Relaxed structures from a DFT study of these cases:
- an O vacancy near the interface of amorphous HfO2 on amorphous InGaZnO4
- an O vacancy with Mg in place of Hf beside it near the interface of amorphous HfO2 on amorphous InGaZnO4

They can include metastable forms and reference structures, such as a clean host or a free molecule. Learned potentials proposed many of the starting structures, and made any amorphous part.

A periodic cell (Ga20Hf39In20MgO159Zn20), relaxed in r2SCAN:
259
Lattice="11 0 0 0 11 0 0 0 26.3517" pbc="T T T"
O 7.87 1.053 0.051
O 6.052 8.406 0.109
In 1.713 9.327 0.243
O 4.372 5.715 0.443
O 5.172 0.096 0.464
Ga 0.879 4.347 0.725
O 3.43 8.277 0.672
In 9.526 2.179 0.889
O 10.389 5.62 0.91
Zn 5.23 2.037 0.992
O 0.195 7.987 1.125
O 7.624 9.797 1.535
Zn 6.969 7.509 1.606
O 7.178 5.44 1.685
In 4.833 9.582 1.824
In 1.88 1.061 1.92
In 9.689 9.578 1.869
O 0.736 10.316 1.856
O 0.748 2.856 1.992
O 1.839 5.375 2.003
Zn 7.262 0.619 2.066
O 3.659 2.173 2.205
Ga 8.988 5.533 2.246
In 3.629 6.612 2.211
O 6.621 2.449 2.342
O 8.777 7.476 2.318
Ga 0.638 6.782 2.473
O 9.223 3.685 2.643
O 9.247 0.885 2.652
O 5.344 7.767 2.792
O 3.195 10.463 2.836
Zn 2.965 3.79 2.93
Zn 6.171 4.232 2.894
O 1.973 7.843 3.132
O 5.843 10.883 3.398
O 4.503 4.918 3.488
Ga 1.609 9.633 3.585
Zn 4.225 0.953 3.722
O 10.45 5.952 3.657
Zn 8.144 2.472 3.843
In 0.099 3.866 3.796
O 10.318 9.318 3.937
O 1.216 0.646 4.1
O 7.629 6.015 4.513
In 9.106 7.625 4.533
In 10.187 0.403 4.608
O 1.99 4.006 4.606
In 5.756 7.202 4.767
Ga 6.83 10.398 4.845
O 6.767 3.279 5.028
O 3.641 6.84 4.986
O 7.268 8.667 4.993
O 8.166 0.69 5.236
O 10.181 2.665 5.2
O 3.731 1.752 5.4
O 2.068 9.474 5.441
In 3.606 4.835 5.61
Ga 7.244 4.835 5.869
In 2.01 0.649 6.097
Zn 5.431 2.17 6.058
Ga 2.975 8.046 6.154
O 5.971 0.106 6.33
O 5.61 5.602 6.334
O 9.893 7.557 6.489
O 10.96 10.773 6.519
O 4.735 8.497 6.731
Zn 0.362 8.838 6.801
Ga 10.602 3.109 6.947
Ga 7.749 0.997 7.094
O 8.336 4.917 7.345
O 0.07 4.818 7.417
O 1.79 7.495 7.429
Ga 4.879 10.169 7.484
O 0.977 1.968 7.607
O 3.218 4.544 7.647
Ga 9.743 6.135 7.607
O 6.448 2.247 7.709
Zn 5.532 6.98 7.735
O 3.151 10.783 7.728
O 9.185 2.187 7.766
O 8.476 10.64 8.105
Zn 1.692 5.692 8.185
In 10.411 0.451 8.476
O 7.19 7.288 8.648
In 7.723 3.524 8.882
O 0.607 9.612 8.884
Zn 2.074 2.402 9.083
O 5.755 10.426 9.053
In 7.565 9.195 9.245
Ga 4.183 4.588 9.312
O 4.495 6.507 9.292
O 10.308 6.715 9.331
Ga 2.386 10.087 9.279
Zn 5.526 1.413 9.46
O 3.943 2.707 9.554
O 6.07 4.492 9.979
Ga 10.907 8.371 10.09
O 3.599 8.979 10.086
O 2.387 5.5 10.176
O 2.085 0.572 10.288
O 7.229 1.989 10.293
O 9.183 4.012 10.268
O 10.148 1.014 10.497
In 6.317 6.598 10.546
Ga 3.15 7.207 10.621
O 9.284 9.122 10.562
O 1.37 3.001 10.832
Ga 9.63 5.716 10.784
O 1.343 7.884 11.148
O 6.502 8.794 11.093
Ga 4.946 9.867 11.145
O 5.022 0.706 11.294
In 8.29 0.634 11.425
O 8.163 6.485 11.475
In 3.364 1.903 11.566
In 10.414 2.925 11.578
Zn 0.772 0.313 11.7
Zn 6.715 3.235 11.779
Ga 1.756 4.604 11.795
O 4.574 6.77 11.931
O 10.874 5.092 11.976
O 3.523 3.96 12.093
In 8.545 8.355 12.461
O 0.204 9.791 12.643
O 4.323 9.444 12.84
Ga 4.509 5.22 12.909
O 7.685 1.993 12.962
O 8.158 10.415 13.033
O 10.688 1.524 13.108
Ga 0.917 8.129 13.073
O 2.471 0.926 13.189
O 6.116 4.374 13.152
O 2.016 6.536 13.429
O 10.218 7.403 13.485
O 1.234 3.825 13.557
Zn 5.542 8.229 13.579
Zn 10.102 10.656 13.913
Mg 0.3 5.586 14.032
O 7.286 7.758 13.976
Zn 3.181 10.258 14.095
Hf 1.32 2.083 14.418
Hf 7.345 0.921 14.647
O 1.84 8.719 14.736
O 4.358 5.464 14.761
O 5.626 2.22 15.126
Zn 8.562 6.918 15.12
Hf 5.894 4.216 15.267
Hf 2.971 6.964 15.269
O 4.688 8.122 15.395
O 8.86 10.791 15.446
O 0.568 0.209 15.465
O 7.634 5.088 15.507
O 8.388 2.303 15.728
O 10.154 5.813 15.73
O 5.975 10.745 15.707
O 2.804 2.481 15.806
O 0.015 2.72 15.923
O 1.776 5.471 16.008
O 3.229 10.692 15.986
Hf 9.239 4.087 16.352
Hf 4.468 1.194 16.492
Hf 9.965 1.035 16.555
Hf 5.904 8.953 16.745
Hf 1.345 9.683 16.655
O 7.649 7.907 16.792
O 10.767 8.152 17.048
O 2.402 7.796 17.147
O 5.599 4.326 17.3
Hf 1.81 3.366 17.416
Hf 0.625 6.34 17.42
O 10.924 4.309 17.674
O 10.492 10.53 17.837
O 5.841 1.435 17.996
O 8.361 4.567 18.033
O 5.188 7.373 17.952
O 3.501 2.308 18.208
Hf 6.724 6.02 18.229
Hf 9.084 8.702 18.156
O 9.378 1.965 18.283
O 2.268 10.248 18.315
O 5.097 9.883 18.447
O 7.93 10.315 18.491
O 2.147 5.112 18.616
O 1.07 2.001 18.651
Hf 3.546 8.476 18.995
Hf 5.235 3.183 19.098
O 8.136 7.16 19.199
O 10.608 6.085 19.332
Hf 9.9 3.752 19.373
Hf 9.69 0.392 19.631
Hf 2.551 0.835 19.64
Hf 6.298 0.213 19.689
O 1.666 7.761 19.689
O 5.868 5.235 19.77
O 9.998 8.902 19.977
O 6.841 2.462 20.127
O 4.549 1.234 20.32
Hf 1.403 5.756 20.384
O 0.527 0.144 20.59
O 8.679 4.746 20.593
O 4.257 7.555 20.642
O 2.997 9.894 20.591
O 9.728 2.154 20.762
O 4.197 3.787 20.782
O 0.455 4.014 20.777
O 8.106 0.129 20.86
Hf 9.273 6.688 20.931
Hf 0.824 9.103 21.036
O 2.279 1.958 21.37
O 5.976 9.906 21.41
Hf 4.663 5.691 21.62
Hf 7.478 3.526 21.709
O 0.172 7.032 21.762
O 7.894 7.827 21.846
Hf 0.403 2.198 21.887
O 2.551 5.92 22.011
Hf 4.186 9.207 22.241
Hf 4.12 2.304 22.305
O 6.519 5.196 22.311
Hf 7.891 9.776 22.375
O 2.09 8.682 22.608
O 10.054 9.559 22.562
O 4.034 0.203 22.826
O 6.146 2.384 22.858
O 8.981 5.705 22.891
O 5.085 7.378 23.087
O 8.678 2.929 23.226
O 4.149 4.266 23.213
O 0.625 0.79 23.459
O 0.391 3.37 23.528
Hf 1.526 6.961 23.467
Hf 7.252 6.732 23.568
O 8.506 0.137 23.989
O 7.253 8.771 24.107
O 3.246 2.097 24.279
Hf 9.693 4.412 24.331
Hf 10.382 10.414 24.368
O 3.958 9.256 24.508
O 6.11 0.302 24.565
Hf 7.303 1.988 24.567
O 0.095 6.013 24.617
O 2.953 6.33 24.707
Hf 4.112 0.231 24.862
O 5.886 5.839 24.889
O 0.603 8.626 24.884
Hf 1.198 2.056 25.016
Hf 4.006 4.348 25.184
O 8.468 6.351 25.293
Hf 4.575 7.417 25.325
O 8.247 3.593 25.604
O 5.569 3.06 25.714
Hf 7.26 10.026 25.791
O 10.772 0.814 25.914
O 10.746 3.36 25.931
Hf 10.145 7.272 25.874
O 9.288 9.257 25.898
O 2.267 3.678 26.017
O 2.37 0.387 26.117
Zn 6.883 4.845 26.232

A periodic cell (Ga20Hf39In20MgO159Zn20), relaxed in r2SCAN:
259
Lattice="11 0 0 0 11 0 0 0 26.3517" pbc="T T T"
O 7.893 1.057 0.046
O 6.081 8.418 0.084
In 1.726 9.355 0.242
O 4.396 5.741 0.444
O 5.187 0.115 0.47
Ga 0.887 4.384 0.723
O 3.446 8.304 0.676
In 9.523 2.207 0.897
O 10.389 5.645 0.9
Zn 5.239 2.056 0.999
O 0.208 8.015 1.122
O 7.633 9.809 1.53
Zn 6.998 7.546 1.594
O 7.198 5.469 1.688
In 4.835 9.612 1.83
In 1.884 1.087 1.93
In 9.7 9.611 1.869
O 0.742 10.346 1.854
O 0.787 2.904 2.008
O 1.857 5.429 1.974
Zn 7.271 0.63 2.063
O 3.672 2.189 2.203
In 3.648 6.646 2.213
O 6.65 2.467 2.334
Ga 9.005 5.559 2.252
O 8.801 7.506 2.319
Ga 0.654 6.816 2.474
O 9.254 0.899 2.657
O 9.235 3.704 2.654
O 5.375 7.797 2.773
O 3.193 10.49 2.842
Zn 2.939 3.814 2.876
Zn 6.196 4.248 2.887
O 1.977 7.882 3.14
O 4.51 4.919 3.443
O 5.847 10.908 3.398
Ga 1.597 9.668 3.592
Zn 4.223 0.973 3.73
O 10.47 5.976 3.652
In 0.101 3.885 3.815
Zn 8.145 2.491 3.856
O 10.346 9.347 3.94
O 1.205 0.683 4.112
O 7.677 6.04 4.518
In 9.141 7.652 4.535
In 10.181 0.424 4.627
O 2 4.062 4.572
In 5.808 7.252 4.747
O 3.69 6.888 4.923
Ga 6.833 10.436 4.85
O 6.756 3.321 5.023
O 7.307 8.712 4.984
O 10.174 2.684 5.215
O 8.161 0.732 5.25
O 3.721 1.776 5.396
O 2.078 9.522 5.441
In 3.672 4.865 5.509
Ga 7.263 4.865 5.875
In 2 0.692 6.116
Zn 5.408 2.218 6.067
Ga 2.997 8.079 6.096
O 5.956 0.143 6.325
O 5.641 5.669 6.296
O 9.902 7.579 6.5
O 10.954 10.784 6.54
O 4.739 8.558 6.697
Zn 0.381 8.853 6.816
Ga 10.577 3.115 6.968
Ga 7.693 1.019 7.115
O 0.039 4.833 7.409
O 8.329 4.93 7.375
O 1.806 7.491 7.352
O 3.28 4.509 7.515
Ga 4.857 10.216 7.488
O 0.953 1.989 7.635
Ga 9.72 6.166 7.623
O 6.403 2.283 7.72
Zn 5.554 7.045 7.696
O 9.147 2.217 7.796
O 3.128 10.829 7.755
Zn 1.729 5.655 7.979
O 8.436 10.651 8.099
In 10.368 0.448 8.487
O 7.173 7.321 8.663
In 7.715 3.528 8.909
O 0.598 9.601 8.924
O 5.728 10.484 9.053
Zn 1.924 2.376 9.225
Ga 4.194 4.618 9.17
O 4.432 6.566 9.178
In 7.513 9.23 9.266
Ga 2.367 10.138 9.309
O 10.205 6.715 9.361
Zn 5.414 1.451 9.517
O 3.819 2.796 9.681
O 6.028 4.561 9.838
O 2.368 5.455 9.958
Ga 10.878 8.358 10.131
O 3.558 9.018 10.119
O 2.063 0.611 10.346
O 7.108 2.021 10.306
O 10.084 0.995 10.48
In 6.223 6.623 10.542
Ga 3.102 7.204 10.501
O 8.913 4.007 10.607
O 9.244 9.121 10.587
Ga 9.511 5.74 10.821
O 1.016 2.977 10.872
O 1.335 7.787 11.127
O 6.43 8.788 11.09
Ga 4.89 9.859 11.229
O 4.933 0.701 11.338
In 8.255 0.686 11.362
Ga 1.554 4.645 11.409
O 8.058 6.524 11.534
Zn 0.63 0.34 11.628
In 3.32 1.948 11.677
Zn 6.918 3.405 11.754
O 4.408 6.646 11.791
O 10.911 5.31 11.923
In 10.166 3.002 12.093
O 2.995 3.969 12.402
In 8.465 8.418 12.465
O 0.221 9.723 12.573
O 8.091 2.232 12.895
Ga 4.243 5.206 12.901
O 4.298 9.407 12.923
O 5.841 4.271 13.021
O 7.855 10.525 12.968
Ga 0.94 8.103 13.089
O 10.741 1.273 13.158
O 2.511 1.003 13.32
O 10.167 7.477 13.542
O 1.981 6.564 13.559
O 0.299 3.698 13.831
Zn 5.6 8.45 13.844
Mg 0.215 5.658 13.996
Zn 10.213 10.51 13.972
O 7.318 7.856 14.052
Zn 3.164 10.309 14.144
Hf 1.21 2.044 14.507
Hf 7.384 0.915 14.563
O 4.419 5.569 14.732
O 1.869 8.772 14.777
O 5.678 2.256 15.052
Zn 8.613 6.934 15.12
Hf 5.948 4.258 15.165
O 7.776 4.968 15.216
Hf 3.026 7.013 15.335
O 8.857 10.735 15.35
O 0.54 0.187 15.514
O 4.72 8.205 15.571
O 8.432 2.252 15.717
O 6.023 10.795 15.692
O 2.777 2.554 15.787
O 10.219 5.871 15.789
O 3.226 10.774 16.041
O 1.88 5.47 16.094
O 0.059 2.593 16.166
Hf 9.338 4.081 16.261
Hf 4.5 1.253 16.454
Hf 9.88 0.989 16.589
Hf 1.367 9.673 16.683
O 7.673 7.704 16.828
Hf 6.044 9.06 16.93
O 10.789 8.179 17.059
O 5.681 4.394 17.216
O 2.421 7.822 17.201
Hf 0.639 6.349 17.419
Hf 1.828 3.373 17.456
O 10.952 4.336 17.701
O 8.403 4.566 17.915
O 10.346 10.505 17.874
O 5.887 1.487 17.97
O 5.272 7.477 18.072
O 3.534 2.321 18.192
Hf 6.768 6.053 18.205
Hf 9.079 8.642 18.179
O 7.574 10.004 18.235
O 9.351 1.905 18.346
O 2.174 10.267 18.375
O 4.957 10.002 18.465
O 2.18 5.107 18.671
O 1.088 2.048 18.785
Hf 3.559 8.503 19.029
Hf 5.279 3.228 19.086
Hf 9.896 3.704 19.34
O 10.63 6.166 19.331
O 8.16 7.143 19.268
Hf 6.287 0.234 19.635
Hf 9.859 0.384 19.71
Hf 2.596 0.852 19.667
O 5.865 5.248 19.735
O 1.698 7.78 19.74
O 10.022 9.014 19.966
O 6.863 2.497 20.139
O 4.588 1.258 20.322
Hf 1.409 5.775 20.388
O 8.674 4.726 20.526
O 3.036 9.912 20.619
O 8.139 0.035 20.663
O 0.632 0.169 20.672
O 4.282 7.581 20.68
O 9.766 2.143 20.816
O 4.238 3.798 20.781
O 0.409 4.065 20.79
Hf 9.296 6.637 20.953
Hf 0.86 9.109 21.068
O 2.328 2.01 21.39
O 6.011 9.942 21.42
Hf 4.677 5.702 21.601
Hf 7.51 3.558 21.728
O 0.175 7.067 21.788
Hf 0.455 2.264 21.909
O 7.957 7.837 21.859
O 2.563 5.923 22.015
Hf 4.159 2.329 22.315
O 6.535 5.231 22.287
Hf 4.222 9.228 22.26
Hf 7.921 9.79 22.334
O 10.09 9.618 22.542
O 2.127 8.689 22.632
O 4.058 0.23 22.837
O 6.183 2.409 22.866
O 8.978 5.658 22.865
O 5.121 7.402 23.109
O 4.179 4.287 23.211
O 8.704 2.948 23.252
O 0.648 0.835 23.476
Hf 1.549 6.968 23.472
O 0.426 3.418 23.554
Hf 7.26 6.757 23.566
O 8.518 0.172 23.95
O 7.285 8.807 24.076
O 3.277 2.132 24.298
Hf 9.706 4.435 24.357
Hf 10.393 10.455 24.363
O 3.981 9.279 24.52
O 6.125 0.33 24.575
Hf 7.328 2.005 24.576
O 0.106 6.039 24.62
O 2.973 6.337 24.711
Hf 4.13 0.255 24.87
O 5.909 5.847 24.889
O 0.612 8.657 24.882
Hf 1.22 2.079 25.036
Hf 4.02 4.364 25.182
O 8.495 6.374 25.261
Hf 4.594 7.43 25.329
O 8.265 3.609 25.635
O 5.589 3.087 25.729
Hf 7.272 10.04 25.777
O 10.782 0.838 25.922
O 10.761 3.374 25.948
Hf 10.159 7.308 25.869
O 9.298 9.287 25.887
O 2.282 3.708 26.028
O 2.384 0.414 26.123
Zn 6.875 4.847 26.247

A periodic cell (Ga20Hf39In20MgO159Zn20, charge -2), relaxed in r2SCAN:
259
Lattice="11 0 0 0 11 0 0 0 26.3517" pbc="T T T"
O 7.888 1.059 0.032
O 6.075 8.403 0.081
In 1.733 9.338 0.228
O 4.383 5.732 0.442
O 5.192 0.094 0.453
Ga 0.875 4.364 0.724
O 3.444 8.285 0.673
In 9.521 2.188 0.898
O 10.383 5.63 0.897
Zn 5.251 2.039 0.998
O 0.206 7.998 1.108
O 7.622 9.801 1.519
Zn 6.984 7.508 1.59
O 7.183 5.432 1.703
In 4.848 9.584 1.819
O 0.745 10.321 1.829
In 1.881 1.063 1.925
In 9.693 9.597 1.856
O 0.77 2.872 1.994
O 1.849 5.396 1.975
Zn 7.281 0.616 2.07
O 3.671 2.158 2.187
Ga 8.994 5.532 2.243
In 3.651 6.609 2.245
O 6.666 2.443 2.317
O 8.793 7.48 2.291
Ga 0.644 6.787 2.451
O 9.278 0.851 2.626
O 9.233 3.676 2.648
O 5.378 7.772 2.78
O 3.199 10.459 2.814
Zn 2.952 3.777 2.888
Zn 6.215 4.208 2.957
O 1.972 7.85 3.106
O 4.503 4.872 3.444
O 5.845 10.884 3.377
O 10.46 5.95 3.635
Ga 1.604 9.633 3.566
Zn 4.223 0.94 3.72
In 0.102 3.864 3.811
Zn 8.167 2.465 3.883
O 10.344 9.307 3.907
O 1.222 0.636 4.089
O 7.668 6.018 4.526
In 9.138 7.621 4.526
In 10.194 0.383 4.608
O 1.997 4.024 4.566
In 5.803 7.241 4.777
Ga 6.836 10.419 4.833
O 3.68 6.835 4.868
O 7.319 8.698 4.942
O 6.738 3.323 4.974
O 8.162 0.723 5.204
O 10.178 2.633 5.185
O 3.724 1.74 5.381
O 2.097 9.456 5.396
In 3.643 4.837 5.552
Ga 7.25 4.836 5.887
In 2.029 0.603 6.104
Zn 5.398 2.182 6.086
Ga 2.999 8.012 6.069
O 5.942 0.112 6.29
O 5.627 5.641 6.293
O 9.911 7.501 6.472
O 10.972 10.703 6.479
O 4.767 8.469 6.641
Zn 0.398 8.757 6.808
Ga 10.626 3.03 6.953
Ga 7.734 0.991 7.096
O 1.822 7.372 7.297
O 0.07 4.755 7.364
O 8.326 4.884 7.372
Ga 4.878 10.133 7.449
O 3.28 4.483 7.55
O 1.009 1.906 7.571
Ga 9.754 6.08 7.6
O 6.481 2.281 7.655
Zn 5.5 6.966 7.747
O 3.128 10.657 7.7
O 9.198 2.146 7.772
O 8.451 10.548 7.972
Zn 1.724 5.582 8.112
In 10.391 0.307 8.428
O 7.129 7.319 8.667
O 0.619 9.444 8.804
In 7.772 3.475 8.934
O 5.758 10.422 8.992
Zn 2.011 2.212 9.165
O 4.437 6.447 9.243
Ga 4.144 4.52 9.285
O 10.239 6.591 9.33
In 7.544 9.224 9.28
Ga 2.377 9.964 9.295
Zn 5.479 1.344 9.502
O 3.93 2.64 9.517
O 6.032 4.486 9.96
O 2.338 5.355 10.063
Ga 10.887 8.245 10.06
O 3.629 8.886 10.082
O 2.131 0.448 10.266
O 7.16 1.929 10.258
O 10.165 0.871 10.353
O 9.304 9.06 10.521
In 6.269 6.602 10.556
Ga 3.087 7.096 10.58
O 8.816 3.95 10.693
O 1.367 2.704 10.939
Ga 9.56 5.612 10.853
O 1.354 7.883 11.116
O 6.472 8.794 11.115
Ga 4.878 9.789 11.234
O 4.972 0.618 11.323
In 8.468 0.877 11.439
O 8.131 6.539 11.491
Zn 0.647 0.7 11.614
In 3.372 1.88 11.581
Zn 6.814 3.464 11.649
Ga 1.558 4.369 11.672
O 0.012 5.38 11.899
O 4.487 6.721 11.86
O 3.419 3.96 12.079
In 8.493 8.438 12.414
O 0.407 10 12.648
Ga 4.396 5.22 12.896
O 4.276 9.404 12.942
O 7.667 2.136 12.973
O 8.163 10.548 12.982
O 6.058 4.427 13.14
Ga 0.946 8.28 13.06
O 10.573 1.587 13.234
In 9.457 3.509 13.217
O 2.542 1.033 13.306
O 10.208 7.621 13.517
O 1.188 3.916 13.596
O 2.004 6.741 13.562
Zn 5.575 8.384 13.802
Mg 0.279 5.741 13.924
Zn 10.129 10.67 13.882
O 7.322 7.88 14.004
Zn 3.122 10.334 14.135
Hf 1.29 2.154 14.402
Hf 7.322 0.935 14.634
O 4.341 5.536 14.751
O 1.851 8.846 14.845
O 5.626 2.284 15.122
Zn 8.614 7.036 15.111
Hf 5.881 4.294 15.231
Hf 3 7.058 15.329
O 8.839 10.832 15.43
O 0.547 0.283 15.56
O 7.557 5.24 15.649
O 4.725 8.194 15.559
O 8.377 2.358 15.714
O 5.962 10.802 15.71
O 2.781 2.557 15.832
O 10.208 5.967 15.782
O 0.015 2.78 15.977
O 1.854 5.518 16.114
O 3.214 10.785 16.06
Hf 9.287 4.21 16.27
Hf 9.912 1.104 16.549
Hf 4.444 1.28 16.486
Hf 1.329 9.748 16.667
O 7.663 7.826 16.817
Hf 6.001 9.088 16.932
O 10.769 8.236 17.089
O 2.402 7.851 17.225
O 5.545 4.37 17.29
Hf 1.802 3.431 17.422
Hf 0.633 6.417 17.431
O 10.922 4.384 17.683
O 10.297 10.58 17.862
O 5.848 1.505 17.998
O 8.389 4.573 18.017
Hf 6.769 6.05 18.128
O 5.254 7.49 18.064
O 3.485 2.348 18.235
Hf 9.043 8.714 18.164
O 9.34 1.968 18.328
O 7.522 10.059 18.285
O 2.146 10.297 18.392
O 4.917 10.023 18.488
O 1.033 2.073 18.716
O 2.166 5.13 18.679
Hf 3.526 8.527 19.013
Hf 5.246 3.258 19.088
O 8.16 7.156 19.223
Hf 9.886 3.75 19.333
O 10.621 6.165 19.347
Hf 6.262 0.26 19.642
Hf 9.822 0.438 19.682
Hf 2.558 0.886 19.652
O 5.89 5.277 19.722
O 1.669 7.798 19.745
O 10 9.034 19.965
O 6.838 2.505 20.145
O 4.549 1.275 20.346
Hf 1.398 5.788 20.394
O 8.694 4.752 20.585
O 2.994 9.934 20.63
O 8.123 0.068 20.681
O 0.59 0.211 20.661
O 4.261 7.608 20.676
O 9.735 2.183 20.807
O 4.217 3.837 20.784
O 0.418 4.074 20.802
Hf 9.275 6.676 20.933
Hf 0.837 9.14 21.059
O 2.296 2.037 21.386
O 5.99 9.96 21.437
Hf 4.678 5.732 21.583
Hf 7.488 3.568 21.71
O 0.157 7.083 21.791
O 7.918 7.855 21.845
Hf 0.422 2.28 21.904
O 2.559 5.951 22.017
Hf 4.194 9.24 22.25
Hf 4.136 2.344 22.302
O 6.524 5.245 22.29
Hf 7.902 9.806 22.325
O 10.077 9.617 22.544
O 2.101 8.709 22.634
O 4.03 0.24 22.837
O 6.162 2.421 22.868
O 8.969 5.712 22.895
O 5.104 7.413 23.107
O 8.69 2.965 23.237
O 4.164 4.301 23.208
O 0.632 0.839 23.47
Hf 1.528 6.984 23.464
O 0.405 3.423 23.558
Hf 7.248 6.769 23.572
O 8.513 0.188 23.938
O 7.284 8.817 24.078
O 3.263 2.143 24.293
Hf 9.684 4.446 24.352
Hf 10.38 10.456 24.358
O 3.966 9.285 24.524
O 6.117 0.333 24.559
Hf 7.32 2.01 24.561
O 0.092 6.044 24.622
O 2.95 6.345 24.711
Hf 4.121 0.263 24.863
O 5.894 5.848 24.887
O 0.598 8.66 24.878
Hf 1.204 2.079 25.029
Hf 4.004 4.361 25.174
O 8.467 6.385 25.289
Hf 4.574 7.425 25.329
O 8.239 3.62 25.616
O 5.57 3.081 25.727
Hf 7.253 10.045 25.777
O 10.777 0.833 25.917
O 10.737 3.368 25.943
Hf 10.142 7.307 25.869
O 9.288 9.293 25.883
O 2.263 3.706 26.016
O 2.377 0.411 26.11
Zn 6.838 4.836 26.259
